Relaxed crystal structures

Lu2O2S (P-3m1), relaxed in HSE06:
{"group": "P-3m1", "cell": {"a": 3.711, "c": 6.496}, "sites": [["Lu", "2d", "1/3", "2/3", 0.2834], ["O", "2d", "1/3", "2/3", 0.6293], ["S", "1a", 0, 0, 0]]}

LiLuF4 (I41/a), relaxed in HSE06:
{"group": "I4_1/a", "origin": 2, "cell": {"a": 5.14, "c": 10.57}, "sites": [["Li", "4a", 0, 0.25, 0.125], ["Lu", "4b", 0, 0.25, 0.625], ["F", "16f", 0.1665, 0.0343, 0.7945]]}
